Relaxed surfaces of LaNiGe (P-6m2)

Miller indices refer to the conventional cell with roughly a = 4.1 Å, c = 4.3 Å. A slab's termination, or an adsorbate's site, needn't be the most stable one. Unless it was free, the lattice is the bulk crystal's, which may come from another functional.

A (10-11) slab (3 Ge, 3 La and 3 Ni atoms), relaxed in RPBE with the first 5 atoms held:
9
Lattice="4.2068 0 0 2.1034 5.6501 0 0 0 22.1375" pbc="T T F"
Ni 2.103 0.935 6.938
La 4.207 3.272 7.201
Ge 4.207 0.039 7.443
Ni 2.103 4.168 9.355
La 2.103 0.952 9.819
Ge 4.207 3.383 10.363
Ni 4.207 1.864 12.294
La 2.103 4.236 12.575
Ge 2.103 1.049 12.966

A (10-11) slab with Cl added as an adsorbate (1 Cl, 6 Ge, 6 La and 6 Ni atoms), relaxed in RPBE with the first 10 atoms held:
19
Lattice="2.1034 5.6501 0 -8.4135 0 0 0 0 22.1375" pbc="T T F"
Ge -6.31 1.071 6.689
Ge -2.103 1.071 6.689
La -6.31 4.247 7.113
La -2.103 4.247 7.113
Ni -4.207 1.886 7.378
Ni 0 1.886 7.378
Ge -4.207 3.385 9.355
Ge 0 3.385 9.355
La -6.31 0.952 9.819
La -2.103 0.952 9.819
Ni -6.316 4.122 10.371
Ni -2.101 4.127 10.356
Ge 0.046 0.18 12.066
Ge -4.278 0.054 12.192
La -4.273 3.382 12.536
La 0.035 3.363 12.532
Ni -2.129 0.975 12.583
Ni -6.325 0.928 12.99
Cl -6.341 2.649 14.563

A (10-11) slab with Cl added as an adsorbate (1 Cl, 6 Ge, 6 La and 6 Ni atoms), relaxed in RPBE with the first 10 atoms held:
19
Lattice="2.1034 5.6501 0 -8.4135 0 0 0 0 22.1375" pbc="T T F"
Ni -6.31 0.935 6.938
Ni -2.103 0.935 6.938
La -4.207 3.272 7.201
La 0 3.272 7.201
Ge -4.207 0.039 7.443
Ge 0 0.039 7.443
Ni -6.31 4.168 9.355
Ni -2.103 4.168 9.355
La -6.31 0.952 9.819
La -2.103 0.952 9.819
Ge -4.228 3.414 10.404
Ge 0.02 3.421 10.427
Ni -4.204 1.738 12.186
Ni -0.075 1.854 12.264
La -2.177 4.142 12.747
Ge -6.367 1.107 12.843
La -6.23 4.236 12.802
Ge -2.114 0.859 12.926
Cl -4.174 4.021 14.828
